Relaxed surfaces of ZrLu14Te18 (P1)

Miller indices refer to the conventional cell with roughly a = 7.3 Å, b = 9.4 Å, c = 14.6 Å, alpha = 75.1°, beta = 99.6°, gamma = 97.3°. A slab's termination, or an adsorbate's site, needn't be the most stable one. Unless it was free, the lattice is the bulk crystal's, which may come from another functional.

A (21-2) slab with H added as an adsorbate (1 H, 42 Lu, 54 Te and 3 Zr atoms), relaxed in RPBE with the first 66 atoms held:
100
Lattice="15.4756 0 0 -1.1837 21.4187 0 0 0 21.7368" pbc="T T F"
Te 11.307 5.373 5.928
Te 0.556 12.604 5.921
Te 5.284 19.631 5.976
Te 2.937 16.121 6.249
Te 8.935 1.843 6.303
Te -0.609 18.485 6.321
Te 14.869 3.05 6.357
Te 5.404 4.112 6.426
Te 7.762 7.774 6.417
Te 13.71 9.028 6.357
Te 10.157 11.284 6.419
Te 6.437 13.72 6.438
Te 12.604 14.97 6.369
Te 8.891 17.328 6.444
Te 11.222 20.848 6.435
Te 3.012 0.627 6.504
Te 1.752 6.626 6.533
Te 4.158 10.222 6.485
Lu 2.382 3.634 6.64
Lu 11.894 2.422 6.707
Lu 8.363 4.801 6.737
Lu 14.266 6.029 6.67
Lu 10.72 8.321 6.731
Lu 13.151 12.045 6.713
Lu 5.906 16.711 6.731
Lu 8.262 20.277 6.74
Lu 5.982 1.156 6.781
Lu 1.228 9.58 6.763
Lu 7.157 10.755 6.754
Lu 3.442 13.165 6.757
Lu 11.958 17.864 6.811
Zr 0.035 15.64 6.893
Lu 2.291 19.009 6.902
Te 4.724 7.126 9.416
Lu 2.828 16.127 9.431
Lu -0.53 18.198 9.409
Lu 14.902 2.982 9.546
Te 2.35 3.69 9.507
Te 14.377 5.978 9.516
Te 9.523 14.296 9.529
Lu 12.51 14.965 9.507
Lu 8.917 1.799 9.592
Te 11.878 2.46 9.581
Lu 5.347 4.175 9.624
Te 8.372 4.791 9.613
Lu 7.66 7.764 9.611
Te 10.706 8.298 9.598
Te 1.076 9.939 9.573
Lu 10.078 11.297 9.607
Te 13.063 11.916 9.585
Te 3.549 13.108 9.629
Lu 6.531 13.724 9.622
Te 0.011 15.195 9.614
Te 5.9 16.719 9.611
Lu 8.929 17.262 9.606
Te 8.224 20.227 9.6
Lu 11.229 20.859 9.589
Lu 2.921 0.611 9.677
Te 5.932 1.171 9.653
Lu 13.781 8.889 9.691
Lu 4.031 9.993 9.748
Te 7.063 10.724 9.659
Te 11.898 17.892 9.732
Te 14.259 21.373 9.651
Zr 1.78 7.013 9.828
Te 2.395 19.088 9.776
H 2.135 6.096 11.534
Lu 0.115 6.178 12.366
Lu 3.89 7.108 12.375
Lu 9.464 14.277 12.441
Lu -0.077 15.529 12.43
Lu 5.752 1.147 12.523
Lu 11.771 2.59 12.463
Lu 8.194 4.811 12.506
Lu 10.544 8.24 12.5
Lu 1.217 9.464 12.471
Lu 13.136 11.825 12.458
Lu 3.468 13.129 12.514
Lu 5.803 16.792 12.479
Zr 2.343 19.066 12.502
Lu 8.222 20.23 12.479
Lu 14.263 21.403 12.538
Te 14.782 3.094 12.665
Te 5.226 4.201 12.729
Te 7.574 7.726 12.697
Te 12.456 14.786 12.739
Te -0.585 18.467 12.742
Te 13.618 8.751 12.82
Te 4.178 10.21 12.781
Te 10.157 11.282 12.778
Te 6.453 13.819 12.793
Te 2.87 16.1 12.819
Te 8.82 17.263 12.783
Te 11.181 21.033 12.784
Te 2.863 0.565 12.895
Te 8.777 1.778 12.87
Te 0.55 12.507 13.276
Te 5.259 19.692 13.272
Te 10.992 5.361 13.431
Te 1.794 7.261 14.529

A (21-2) slab with H added as an adsorbate (1 H, 42 Lu, 54 Te and 3 Zr atoms), relaxed in RPBE with the first 66 atoms held:
100
Lattice="15.4756 0 0 -1.1837 21.4187 0 0 0 21.7368" pbc="T T F"
Te 0.548 12.498 5.912
Te 5.262 19.675 5.926
Te 11.302 5.413 6.001
Te 8.812 1.776 6.338
Te 13.634 8.913 6.325
Te 2.887 0.555 6.361
Te 1.729 6.512 6.363
Te 4.097 10.156 6.369
Te 6.44 13.807 6.442
Te 2.871 16.078 6.411
Te 14.763 2.97 6.523
Te 5.37 4.187 6.485
Te 7.666 7.702 6.469
Te 10.139 11.325 6.455
Te 12.437 14.843 6.5
Te 8.806 17.265 6.456
Te -0.558 18.435 6.486
Te 11.195 20.913 6.46
Lu 5.799 1.124 6.708
Lu 3.457 13.104 6.723
Zr 2.361 19.053 6.733
Lu 14.266 21.352 6.699
Lu 11.788 2.438 6.792
Lu 8.326 4.771 6.761
Lu 10.632 8.343 6.769
Lu 13.117 11.912 6.783
Lu 9.445 14.296 6.799
Lu -0.072 15.493 6.802
Lu 5.798 16.784 6.755
Lu 8.222 20.23 6.757
Lu 14.303 5.983 6.855
Lu 4.578 7.19 6.913
Lu 1.188 9.417 6.866
Zr 1.78 7.013 9.409
Lu 13.781 8.889 9.546
Lu 4.031 9.993 9.488
Te 11.898 17.892 9.505
Te 2.395 19.088 9.461
Lu 2.921 0.611 9.56
Te 5.932 1.171 9.583
Lu 8.917 1.799 9.644
Lu 5.347 4.175 9.613
Te 8.372 4.791 9.624
Lu 7.66 7.764 9.626
Te 10.706 8.298 9.638
Te 7.063 10.724 9.578
Lu 10.078 11.297 9.63
Te 3.549 13.108 9.608
Lu 6.531 13.724 9.615
Te 0.011 15.195 9.623
Te 5.9 16.719 9.626
Lu 8.929 17.262 9.63
Te 8.224 20.227 9.637
Lu 11.229 20.859 9.648
Te 14.259 21.373 9.586
Te 11.878 2.46 9.656
Lu 14.902 2.982 9.691
Te 2.35 3.69 9.73
Te 14.377 5.978 9.721
Te 1.076 9.939 9.663
Te 13.063 11.916 9.652
Te 9.523 14.296 9.708
Lu 12.51 14.965 9.73
Te 4.724 7.126 9.821
Lu 2.828 16.127 9.806
Lu -0.53 18.198 9.828
H 2.059 6.7 11.406
Lu 1.457 8.576 12.291
Zr -0.015 15.695 12.345
Lu 2.291 19.05 12.337
Lu 11.952 17.923 12.422
Lu 5.922 1.15 12.462
Lu 11.899 2.479 12.527
Lu 2.148 4.749 12.462
Lu 8.253 4.842 12.498
Lu 10.748 8.371 12.499
Lu 7.109 10.747 12.482
Lu 13.166 12.148 12.533
Lu 3.305 13.166 12.49
Lu 5.907 16.715 12.506
Lu 8.269 20.314 12.498
Te 3.019 0.59 12.654
Lu 14.107 6.069 12.652
Te 4.043 10.205 12.718
Te 14.923 3.126 12.779
Te 5.267 4.135 12.779
Te 7.759 7.807 12.828
Te 13.791 9.122 12.753
Te 10.145 11.309 12.804
Te 6.349 13.693 12.801
Te 8.888 17.356 12.788
Te 11.225 20.906 12.808
Te 8.906 1.889 12.93
Te 12.538 15.044 12.851
Te -0.622 18.55 12.907
Te 2.928 16.144 12.973
Te 11.218 5.405 13.311
Te 5.313 19.632 13.264
Te 0.453 12.918 13.435
Te 1.067 6.592 14.479

A (21-2) slab with H added as an adsorbate (1 H, 42 Lu, 54 Te and 3 Zr atoms), relaxed in RPBE with the first 66 atoms held:
100
Lattice="15.4756 0 0 -1.1837 21.4187 0 0 0 21.7368" pbc="T T F"
Te 0.548 12.498 5.912
Te 5.262 19.675 5.926
Te 11.302 5.413 6.001
Te 8.812 1.776 6.338
Te 13.634 8.913 6.325
Te 2.887 0.555 6.361
Te 1.729 6.512 6.363
Te 4.097 10.156 6.369
Te 6.44 13.807 6.442
Te 2.871 16.078 6.411
Te 14.763 2.97 6.523
Te 5.37 4.187 6.485
Te 7.666 7.702 6.469
Te 10.139 11.325 6.455
Te 12.437 14.843 6.5
Te 8.806 17.265 6.456
Te -0.558 18.435 6.486
Te 11.195 20.913 6.46
Lu 5.799 1.124 6.708
Lu 3.457 13.104 6.723
Zr 2.361 19.053 6.733
Lu 14.266 21.352 6.699
Lu 11.788 2.438 6.792
Lu 8.326 4.771 6.761
Lu 10.632 8.343 6.769
Lu 13.117 11.912 6.783
Lu 9.445 14.296 6.799
Lu -0.072 15.493 6.802
Lu 5.798 16.784 6.755
Lu 8.222 20.23 6.757
Lu 14.303 5.983 6.855
Lu 4.578 7.19 6.913
Lu 1.188 9.417 6.866
Zr 1.78 7.013 9.409
Lu 13.781 8.889 9.546
Lu 4.031 9.993 9.488
Te 11.898 17.892 9.505
Te 2.395 19.088 9.461
Lu 2.921 0.611 9.56
Te 5.932 1.171 9.583
Lu 8.917 1.799 9.644
Lu 5.347 4.175 9.613
Te 8.372 4.791 9.624
Lu 7.66 7.764 9.626
Te 10.706 8.298 9.638
Te 7.063 10.724 9.578
Lu 10.078 11.297 9.63
Te 3.549 13.108 9.608
Lu 6.531 13.724 9.615
Te 0.011 15.195 9.623
Te 5.9 16.719 9.626
Lu 8.929 17.262 9.63
Te 8.224 20.227 9.637
Lu 11.229 20.859 9.648
Te 14.259 21.373 9.586
Te 11.878 2.46 9.656
Lu 14.902 2.982 9.691
Te 2.35 3.69 9.73
Te 14.377 5.978 9.721
Te 1.076 9.939 9.663
Te 13.063 11.916 9.652
Te 9.523 14.296 9.708
Lu 12.51 14.965 9.73
Te 4.724 7.126 9.821
Lu 2.828 16.127 9.806
Lu -0.53 18.198 9.828
Zr 0.011 15.665 12.34
Lu 2.285 19.027 12.334
Lu 5.932 1.157 12.448
Lu 11.967 17.845 12.424
Lu 8.366 4.826 12.506
Lu 10.701 8.371 12.499
Lu 1.225 9.597 12.475
Lu 7.152 10.766 12.482
Lu 13.142 12.048 12.521
Lu 3.436 13.173 12.478
Lu 5.889 16.712 12.503
Lu 8.257 20.263 12.503
Lu 2.411 3.648 12.596
Lu 14.271 6.057 12.571
Te 2.97 0.637 12.743
Te 1.759 6.646 12.694
Te 14.915 3.093 12.844
Te 5.41 4.126 12.809
Te 7.745 7.795 12.818
Te 4.153 10.234 12.753
Te 10.143 11.329 12.815
Te 6.431 13.729 12.799
Te 8.883 17.317 12.788
Te 11.214 20.8 12.754
Te 8.883 1.838 12.898
Lu 11.91 2.427 12.882
Te 13.704 9.043 12.878
Te 12.596 14.966 12.876
Te -0.615 18.508 12.913
Te 2.918 16.132 12.983
Te 11.291 5.471 13.249
Te 5.272 19.638 13.242
Te 0.549 12.615 13.307
H 11.874 2.288 14.807

A (21-2) slab (42 Lu, 54 Te and 3 Zr atoms), relaxed in RPBE with the first 66 atoms held:
99
Lattice="15.4756 0 0 -1.1837 21.4187 0 0 0 21.7368" pbc="T T F"
Te 11.307 5.373 5.928
Te 0.556 12.604 5.921
Te 5.284 19.631 5.976
Te 2.937 16.121 6.249
Te 8.935 1.843 6.303
Te -0.609 18.485 6.321
Te 14.869 3.05 6.357
Te 5.404 4.112 6.426
Te 7.762 7.774 6.417
Te 13.71 9.028 6.357
Te 10.157 11.284 6.419
Te 6.437 13.72 6.438
Te 12.604 14.97 6.369
Te 8.891 17.328 6.444
Te 11.222 20.848 6.435
Te 3.012 0.627 6.504
Te 1.752 6.626 6.533
Te 4.158 10.222 6.485
Lu 2.382 3.634 6.64
Lu 11.894 2.422 6.707
Lu 8.363 4.801 6.737
Lu 14.266 6.029 6.67
Lu 10.72 8.321 6.731
Lu 13.151 12.045 6.713
Lu 5.906 16.711 6.731
Lu 8.262 20.277 6.74
Lu 5.982 1.156 6.781
Lu 1.228 9.58 6.763
Lu 7.157 10.755 6.754
Lu 3.442 13.165 6.757
Lu 11.958 17.864 6.811
Zr 0.035 15.64 6.893
Lu 2.291 19.009 6.902
Te 4.724 7.126 9.416
Lu 2.828 16.127 9.431
Lu -0.53 18.198 9.409
Lu 14.902 2.982 9.546
Te 2.35 3.69 9.507
Te 14.377 5.978 9.516
Te 9.523 14.296 9.529
Lu 12.51 14.965 9.507
Lu 8.917 1.799 9.592
Te 11.878 2.46 9.581
Lu 5.347 4.175 9.624
Te 8.372 4.791 9.613
Lu 7.66 7.764 9.611
Te 10.706 8.298 9.598
Te 1.076 9.939 9.573
Lu 10.078 11.297 9.607
Te 13.063 11.916 9.585
Te 3.549 13.108 9.629
Lu 6.531 13.724 9.622
Te 0.011 15.195 9.614
Te 5.9 16.719 9.611
Lu 8.929 17.262 9.606
Te 8.224 20.227 9.6
Lu 11.229 20.859 9.589
Lu 2.921 0.611 9.677
Te 5.932 1.171 9.653
Lu 13.781 8.889 9.691
Lu 4.031 9.993 9.748
Te 7.063 10.724 9.659
Te 11.898 17.892 9.732
Te 14.259 21.373 9.651
Zr 1.78 7.013 9.828
Te 2.395 19.088 9.776
Lu 0.184 6.111 12.397
Lu 3.793 7.043 12.398
Lu 9.464 14.262 12.442
Lu -0.07 15.501 12.436
Lu 5.766 1.134 12.524
Lu 11.778 2.569 12.466
Lu 8.211 4.807 12.508
Lu 10.57 8.218 12.505
Lu 1.221 9.382 12.455
Lu 13.152 11.817 12.465
Lu 3.462 13.081 12.517
Lu 5.801 16.773 12.479
Zr 2.345 19.014 12.502
Lu 8.225 20.209 12.48
Lu 14.269 21.377 12.539
Te 14.79 3.043 12.669
Te 5.247 4.172 12.734
Te 7.614 7.721 12.691
Te 12.455 14.775 12.736
Te -0.586 18.439 12.74
Te 13.623 8.743 12.816
Te 4.169 10.168 12.778
Te 10.169 11.27 12.771
Te 6.453 13.798 12.789
Te 2.875 16.063 12.821
Te 8.819 17.246 12.784
Te 11.183 21.011 12.78
Te 2.876 0.524 12.892
Te 8.787 1.759 12.871
Te 0.551 12.489 13.288
Te 5.258 19.672 13.272
Te 11.01 5.337 13.437
Te 1.773 7.22 14.602

A (104) slab (42 Lu, 54 Te and 3 Zr atoms), relaxed in RPBE with the first 33 atoms held:
99
Lattice="9.5911 0 0 -1.9185 34.5989 0 0 0 21.5628" pbc="T T F"
Lu 4.659 14.568 10.676
Lu 1.097 16.247 10.655
Te 1.911 23.021 10.736
Lu 4.76 24.022 10.742
Te 3.821 26.924 10.7
Lu 4.747 33.653 10.736
Lu 2.768 1.042 10.837
Te 5.732 1.949 10.782
Lu 4.779 4.876 10.836
Te 7.729 5.75 10.773
Lu 1.142 7.01 10.824
Te 4.1 7.781 10.766
Te -0.417 9.519 10.781
Te 5.611 11.602 10.806
Lu 8.635 12.433 10.763
Te 1.933 13.294 10.832
Te 7.664 15.363 10.792
Te 3.787 17.496 10.771
Lu 6.713 18.255 10.805
Te 0.035 19.196 10.791
Te 5.696 21.132 10.77
Lu -0.99 22.091 10.801
Lu 0.945 25.972 10.805
Lu 6.711 27.883 10.811
Te -0.036 28.915 10.813
Lu 2.882 29.807 10.769
Te 5.785 30.786 10.797
Te 1.836 32.689 10.803
Te 7.676 34.48 10.811
Lu 8.713 2.834 10.894
Te 1.886 3.942 10.908
Zr 2.516 10.23 10.898
Te 7.658 24.989 10.857
Te 6.688 8.661 7.122
Te 2.806 20.053 7.226
Te -0.99 31.709 7.17
Te 0.946 16.323 7.523
Te -1.027 22.058 7.546
Te 4.775 23.932 7.548
Te 4.756 33.645 7.496
Te 2.829 0.963 7.63
Te 4.846 4.852 7.624
Te 0.982 6.729 7.603
Te 8.655 12.43 7.613
Te 4.83 14.373 7.568
Te 6.656 18.175 7.63
Te 0.891 25.887 7.611
Te 6.748 27.896 7.633
Te 2.878 29.826 7.573
Te 8.576 2.866 7.658
Te 2.864 10.595 7.654
Lu 5.706 1.927 7.907
Lu 7.695 5.787 7.907
Lu 3.794 7.709 7.947
Lu 5.775 11.54 7.943
Lu -0.078 19.129 7.913
Lu 5.642 21.003 7.914
Lu 1.908 22.999 7.884
Lu 5.721 30.757 7.934
Lu 1.868 32.684 7.944
Lu 9.573 0 7.95
Lu 0.059 9.584 7.993
Lu 1.958 13.567 7.953
Lu 7.612 24.989 7.958
Lu 0.039 28.81 7.954
Zr 3.782 17.075 8.06
Lu 3.711 7.705 13.588
Lu 0.069 9.565 13.576
Lu 3.822 17.276 13.589
Lu 5.756 21.165 13.636
Lu 1.865 23.071 13.599
Lu 3.841 26.909 13.599
Lu 0.021 0.124 13.671
Zr 1.884 3.759 13.664
Lu 7.523 5.757 13.653
Lu 5.656 11.482 13.663
Lu 7.703 15.368 13.666
Lu 0.042 19.239 13.653
Lu -0.027 28.839 13.667
Lu 5.78 30.813 13.656
Lu 1.899 32.796 13.669
Te 8.529 12.425 13.928
Te 4.837 14.436 13.939
Te 0.972 16.339 13.911
Te 4.735 24.016 13.922
Te 2.89 1.022 14.007
Te 8.633 2.943 14.039
Te 4.697 4.839 14.002
Te 2.804 10.56 14.02
Te -0.988 22.084 13.995
Te 0.984 25.983 13.972
Te 6.693 27.92 14.005
Te 2.872 29.836 14.017
Te 4.791 33.652 13.965
Te 0.878 6.634 14.076
Te 6.738 18.267 14.064
Te 6.665 8.647 14.426
Te 2.89 20.19 14.411
Te -0.946 31.752 14.439

A (104) slab with H added as an adsorbate (1 H, 42 Lu, 54 Te and 3 Zr atoms), relaxed in RPBE with the first 66 atoms held:
100
Lattice="9.5911 0 0 -1.9185 34.5989 0 0 0 21.5628" pbc="T T F"
Te 6.665 8.647 5.887
Te 2.89 20.19 5.902
Te -0.946 31.752 5.874
Te 0.878 6.634 6.237
Te 6.738 18.267 6.249
Te 2.89 1.022 6.305
Te 8.633 2.943 6.274
Te 4.697 4.839 6.311
Te 2.804 10.56 6.293
Te -0.988 22.084 6.318
Te 0.984 25.983 6.34
Te 6.693 27.92 6.308
Te 2.872 29.836 6.296
Te 4.791 33.652 6.348
Te 8.529 12.425 6.385
Te 4.837 14.436 6.373
Te 0.972 16.339 6.401
Te 4.735 24.016 6.391
Lu 0.021 0.124 6.642
Zr 1.884 3.759 6.649
Lu 5.656 11.482 6.65
Lu 7.703 15.368 6.646
Lu -0.027 28.839 6.646
Lu 1.899 32.796 6.644
Lu 7.523 5.757 6.66
Lu 3.711 7.705 6.724
Lu 0.069 9.565 6.737
Lu 3.822 17.276 6.723
Lu 0.042 19.239 6.66
Lu 5.756 21.165 6.677
Lu 1.865 23.071 6.714
Lu 3.841 26.909 6.714
Lu 5.78 30.813 6.657
Lu 8.713 2.834 9.419
Te 1.886 3.942 9.405
Zr 2.516 10.23 9.414
Lu 2.768 1.042 9.475
Te 5.732 1.949 9.531
Lu 4.779 4.876 9.477
Te 7.729 5.75 9.54
Lu 1.142 7.01 9.489
Te 4.1 7.781 9.547
Te -0.417 9.519 9.531
Te 5.611 11.602 9.507
Te 1.933 13.294 9.481
Te 7.664 15.363 9.521
Te 3.787 17.496 9.541
Lu 6.713 18.255 9.508
Te 0.035 19.196 9.522
Te 5.696 21.132 9.543
Lu -0.99 22.091 9.512
Te 7.658 24.989 9.455
Lu 0.945 25.972 9.508
Lu 6.711 27.883 9.502
Te -0.036 28.915 9.5
Lu 2.882 29.807 9.544
Te 5.785 30.786 9.515
Te 1.836 32.689 9.51
Te 7.676 34.48 9.502
Lu 8.635 12.433 9.55
Lu 4.659 14.568 9.637
Te 1.911 23.021 9.577
Lu 4.76 24.022 9.571
Te 3.821 26.924 9.613
Lu 4.747 33.653 9.577
Lu 1.097 16.247 9.658
H 0.381 15.884 11.587
Lu 0.089 9.608 12.318
Zr 3.751 17.097 12.337
Lu 9.572 0.008 12.363
Lu 5.701 1.952 12.408
Lu 7.694 5.798 12.406
Lu 3.782 7.762 12.369
Lu 5.768 11.54 12.375
Lu 1.721 14.281 12.394
Lu 0.449 17.93 12.448
Lu 5.641 20.926 12.413
Lu 1.859 22.972 12.429
Lu 7.603 24.972 12.366
Lu 0.036 28.815 12.359
Lu 5.72 30.762 12.378
Lu 1.865 32.683 12.368
Te 2.856 10.634 12.597
Te 6.76 18.133 12.595
Te 2.832 0.966 12.682
Te 8.577 2.874 12.654
Te 4.847 4.873 12.69
Te 0.982 6.742 12.702
Te 8.668 12.472 12.666
Te 4.778 14.336 12.676
Te -1.055 22.093 12.693
Te 4.766 23.881 12.746
Te 0.887 25.896 12.69
Te 6.745 27.907 12.678
Te 2.877 29.83 12.741
Te 4.753 33.659 12.815
Te 2.789 20.058 12.947
Te -0.993 31.719 13.146
Te 6.7 8.676 13.195
Te 1.782 16.361 14.509

A (104) slab with H added as an adsorbate (1 H, 42 Lu, 54 Te and 3 Zr atoms), relaxed in RPBE with the first 66 atoms held:
100
Lattice="9.5911 0 0 -1.9185 34.5989 0 0 0 21.5628" pbc="T T F"
Te 6.665 8.647 5.887
Te 2.89 20.19 5.902
Te -0.946 31.752 5.874
Te 0.878 6.634 6.237
Te 6.738 18.267 6.249
Te 2.89 1.022 6.305
Te 8.633 2.943 6.274
Te 4.697 4.839 6.311
Te 2.804 10.56 6.293
Te -0.988 22.084 6.318
Te 0.984 25.983 6.34
Te 6.693 27.92 6.308
Te 2.872 29.836 6.296
Te 4.791 33.652 6.348
Te 8.529 12.425 6.385
Te 4.837 14.436 6.373
Te 0.972 16.339 6.401
Te 4.735 24.016 6.391
Lu 0.021 0.124 6.642
Zr 1.884 3.759 6.649
Lu 5.656 11.482 6.65
Lu 7.703 15.368 6.646
Lu -0.027 28.839 6.646
Lu 1.899 32.796 6.644
Lu 7.523 5.757 6.66
Lu 3.711 7.705 6.724
Lu 0.069 9.565 6.737
Lu 3.822 17.276 6.723
Lu 0.042 19.239 6.66
Lu 5.756 21.165 6.677
Lu 1.865 23.071 6.714
Lu 3.841 26.909 6.714
Lu 5.78 30.813 6.657
Lu 8.713 2.834 9.419
Te 1.886 3.942 9.405
Zr 2.516 10.23 9.414
Lu 2.768 1.042 9.475
Te 5.732 1.949 9.531
Lu 4.779 4.876 9.477
Te 7.729 5.75 9.54
Lu 1.142 7.01 9.489
Te 4.1 7.781 9.547
Te -0.417 9.519 9.531
Te 5.611 11.602 9.507
Te 1.933 13.294 9.481
Te 7.664 15.363 9.521
Te 3.787 17.496 9.541
Lu 6.713 18.255 9.508
Te 0.035 19.196 9.522
Te 5.696 21.132 9.543
Lu -0.99 22.091 9.512
Te 7.658 24.989 9.455
Lu 0.945 25.972 9.508
Lu 6.711 27.883 9.502
Te -0.036 28.915 9.5
Lu 2.882 29.807 9.544
Te 5.785 30.786 9.515
Te 1.836 32.689 9.51
Te 7.676 34.48 9.502
Lu 8.635 12.433 9.55
Lu 4.659 14.568 9.637
Te 1.911 23.021 9.577
Lu 4.76 24.022 9.571
Te 3.821 26.924 9.613
Lu 4.747 33.653 9.577
Lu 1.097 16.247 9.658
H 1.424 17.299 11.436
Lu -0.009 9.611 12.331
Zr 3.197 16.938 12.267
Lu 9.561 0.011 12.362
Lu 5.686 1.957 12.408
Lu 7.658 5.809 12.406
Lu 3.737 7.79 12.36
Lu 5.672 11.566 12.375
Lu 1.769 13.868 12.429
Lu 5.682 20.972 12.411
Lu 1.867 22.978 12.428
Lu 7.618 24.951 12.361
Lu 0.031 28.802 12.357
Lu 5.716 30.747 12.379
Lu 1.859 32.676 12.367
Lu 0.149 18.476 12.541
Te 2.763 10.676 12.634
Te 6.667 18.165 12.63
Te 2.823 0.96 12.686
Te 8.56 2.882 12.656
Te 4.813 4.885 12.683
Te 0.944 6.761 12.709
Te 8.556 12.459 12.677
Te 4.725 14.404 12.712
Te -1.009 22.002 12.706
Te 0.888 25.88 12.698
Te 6.743 27.88 12.677
Te 2.871 29.823 12.743
Te 4.766 23.896 12.76
Te 4.746 33.654 12.811
Te 2.802 20.039 13.032
Te -1.001 31.711 13.138
Te 6.632 8.69 13.194
Te 1.079 16.194 14.219

A (104) slab with H added as an adsorbate (1 H, 42 Lu, 54 Te and 3 Zr atoms), relaxed in RPBE with the first 66 atoms held:
100
Lattice="9.5911 0 0 -1.9185 34.5989 0 0 0 21.5628" pbc="T T F"
Te 6.688 8.661 5.872
Te -0.99 31.709 5.92
Te 2.806 20.053 5.976
Te 4.756 33.645 6.246
Te 4.83 14.373 6.318
Te 0.946 16.323 6.273
Te -1.027 22.058 6.296
Te 4.775 23.932 6.298
Te 2.878 29.826 6.323
Te 2.829 0.963 6.38
Te 8.576 2.866 6.408
Te 4.846 4.852 6.374
Te 0.982 6.729 6.353
Te 2.864 10.595 6.404
Te 8.655 12.43 6.363
Te 6.656 18.175 6.38
Te 0.891 25.887 6.361
Te 6.748 27.896 6.383
Lu 1.908 22.999 6.634
Lu 9.573 0 6.7
Lu 5.706 1.927 6.657
Lu 7.695 5.787 6.657
Lu 3.794 7.709 6.697
Lu 0.059 9.584 6.743
Lu 5.775 11.54 6.693
Lu 1.958 13.567 6.703
Lu -0.078 19.129 6.663
Lu 5.642 21.003 6.664
Lu 7.612 24.989 6.708
Lu 0.039 28.81 6.704
Lu 5.721 30.757 6.684
Lu 1.868 32.684 6.694
Zr 3.782 17.075 6.81
Lu 4.659 14.568 9.426
Lu 1.097 16.247 9.405
Te 5.732 1.949 9.532
Te 7.729 5.75 9.523
Te 4.1 7.781 9.516
Te -0.417 9.519 9.531
Lu 8.635 12.433 9.513
Te 7.664 15.363 9.542
Te 3.787 17.496 9.521
Te 0.035 19.196 9.541
Te 5.696 21.132 9.52
Te 1.911 23.021 9.486
Lu 4.76 24.022 9.492
Te 3.821 26.924 9.45
Lu 2.882 29.807 9.519
Te 5.785 30.786 9.547
Lu 4.747 33.653 9.486
Lu 2.768 1.042 9.587
Lu 8.713 2.834 9.644
Lu 4.779 4.876 9.586
Lu 1.142 7.01 9.574
Zr 2.516 10.23 9.648
Te 5.611 11.602 9.556
Te 1.933 13.294 9.582
Lu 6.713 18.255 9.555
Lu -0.99 22.091 9.551
Te 7.658 24.989 9.607
Lu 0.945 25.972 9.555
Lu 6.711 27.883 9.561
Te -0.036 28.915 9.563
Te 1.836 32.689 9.553
Te 7.676 34.48 9.561
Te 1.886 3.942 9.658
Lu 3.716 7.721 12.338
Lu 0.077 9.571 12.324
Lu 3.829 17.272 12.339
Lu 0.022 0.147 12.418
Zr 1.88 3.757 12.411
Lu 7.523 5.773 12.403
Lu 5.66 11.489 12.413
Lu 7.712 15.365 12.417
Lu 0.047 19.237 12.403
Lu 5.76 21.157 12.385
Lu 1.879 23.036 12.353
Lu 3.825 26.895 12.355
Lu 5.81 30.863 12.414
Lu 1.89 32.805 12.424
Te 2.897 1.039 12.748
Te 8.535 12.427 12.679
Te 4.843 14.438 12.69
Te 0.978 16.334 12.658
Te -0.985 22.078 12.742
Te 4.742 24.006 12.664
Te 0.988 25.929 12.676
Te 6.642 27.938 12.717
Lu -0.037 28.855 12.749
Te 2.918 29.856 12.724
Te 4.779 33.684 12.7
Te 8.624 2.963 12.791
Te 4.696 4.853 12.753
Te 0.884 6.643 12.824
Te 2.808 10.573 12.77
Te 6.746 18.261 12.814
Te -0.965 31.86 13.148
Te 6.671 8.66 13.186
Te 2.898 20.173 13.174
H 0.104 28.788 14.672

A (104) slab (42 Lu, 54 Te and 3 Zr atoms), relaxed in RPBE with the first 66 atoms held:
99
Lattice="9.5911 0 0 -1.9185 34.5989 0 0 0 21.5628" pbc="T T F"
Te 6.665 8.647 5.887
Te 2.89 20.19 5.902
Te -0.946 31.752 5.874
Te 0.878 6.634 6.237
Te 6.738 18.267 6.249
Te 2.89 1.022 6.305
Te 8.633 2.943 6.274
Te 4.697 4.839 6.311
Te 2.804 10.56 6.293
Te -0.988 22.084 6.318
Te 0.984 25.983 6.34
Te 6.693 27.92 6.308
Te 2.872 29.836 6.296
Te 4.791 33.652 6.348
Te 8.529 12.425 6.385
Te 4.837 14.436 6.373
Te 0.972 16.339 6.401
Te 4.735 24.016 6.391
Lu 0.021 0.124 6.642
Zr 1.884 3.759 6.649
Lu 5.656 11.482 6.65
Lu 7.703 15.368 6.646
Lu -0.027 28.839 6.646
Lu 1.899 32.796 6.644
Lu 7.523 5.757 6.66
Lu 3.711 7.705 6.724
Lu 0.069 9.565 6.737
Lu 3.822 17.276 6.723
Lu 0.042 19.239 6.66
Lu 5.756 21.165 6.677
Lu 1.865 23.071 6.714
Lu 3.841 26.909 6.714
Lu 5.78 30.813 6.657
Lu 8.713 2.834 9.419
Te 1.886 3.942 9.405
Zr 2.516 10.23 9.414
Lu 2.768 1.042 9.475
Te 5.732 1.949 9.531
Lu 4.779 4.876 9.477
Te 7.729 5.75 9.54
Lu 1.142 7.01 9.489
Te 4.1 7.781 9.547
Te -0.417 9.519 9.531
Te 5.611 11.602 9.507
Te 1.933 13.294 9.481
Te 7.664 15.363 9.521
Te 3.787 17.496 9.541
Lu 6.713 18.255 9.508
Te 0.035 19.196 9.522
Te 5.696 21.132 9.543
Lu -0.99 22.091 9.512
Te 7.658 24.989 9.455
Lu 0.945 25.972 9.508
Lu 6.711 27.883 9.502
Te -0.036 28.915 9.5
Lu 2.882 29.807 9.544
Te 5.785 30.786 9.515
Te 1.836 32.689 9.51
Te 7.676 34.48 9.502
Lu 8.635 12.433 9.55
Lu 4.659 14.568 9.637
Te 1.911 23.021 9.577
Lu 4.76 24.022 9.571
Te 3.821 26.924 9.613
Lu 4.747 33.653 9.577
Lu 1.097 16.247 9.658
Lu 0.031 9.61 12.328
Zr 3.386 16.955 12.293
Lu 9.564 0.012 12.362
Lu 5.689 1.963 12.408
Lu 7.672 5.806 12.407
Lu 3.75 7.792 12.364
Lu 5.716 11.553 12.374
Lu 1.795 14.018 12.417
Lu 5.634 20.933 12.419
Lu 1.845 22.962 12.428
Lu 7.596 24.97 12.363
Lu 0.03 28.812 12.359
Lu 5.714 30.761 12.378
Lu 1.859 32.682 12.368
Lu 0.271 18.144 12.476
Te 2.796 10.672 12.612
Te 6.686 18.144 12.611
Te 2.825 0.965 12.683
Te 8.565 2.88 12.655
Te 4.824 4.886 12.683
Te 0.958 6.752 12.706
Te 8.604 12.46 12.674
Te 4.784 14.371 12.692
Te -1.06 22.07 12.69
Te 4.753 23.878 12.75
Te 0.878 25.889 12.691
Te 6.739 27.903 12.677
Te 2.871 29.83 12.741
Te 4.745 33.663 12.813
Te 2.762 20.038 12.962
Te -1 31.719 13.142
Te 6.657 8.679 13.196
Te 1.391 16.227 14.401
